Relaxed crystal structures

MgScZrN3 (C2/m), relaxed in r2SCAN:
{"group": "C2/m", "cell": {"a": 5.543, "b": 9.579, "c": 5.501, "beta": 109.93}, "sites": [["Zr", "4g", 0, 0.1679, 0], ["Sc", "2b", 0, 0.5, 0], ["Sc", "2c", 0, 0, 0.5], ["Mg", "4h", 0, 0.6644, 0.5], ["N", "4i", 0.2398, 0, 0.2449], ["N", "8j", 0.251, 0.3345, 0.2402]]}

Li7YZr2N6 (P-31m), relaxed in r2SCAN:
{"group": "P-31m", "cell": {"a": 5.804, "c": 5.484}, "sites": [["Y", "1a", 0, 0, 0], ["Zr", "2c", "1/3", "2/3", 0], ["N", "6k", 0.339, 0, 0.2322], ["Li", "6k", 0.3563, 0, 0.622], ["Li", "1b", 0, 0, 0.5]]}

Li2SrHf2N4 (R-3m), relaxed in r2SCAN:
{"group": "R-3m", "cell": {"a": 3.295, "c": 33.937}, "sites": [["Sr", "3a", 0, 0, 0], ["Hf", "6c", 0, 0, 0.4209], ["N", "6c", 0, 0, 0.2807], ["N", "6c", 0, 0, 0.1224], ["Li", "6c", 0, 0, 0.185]]}
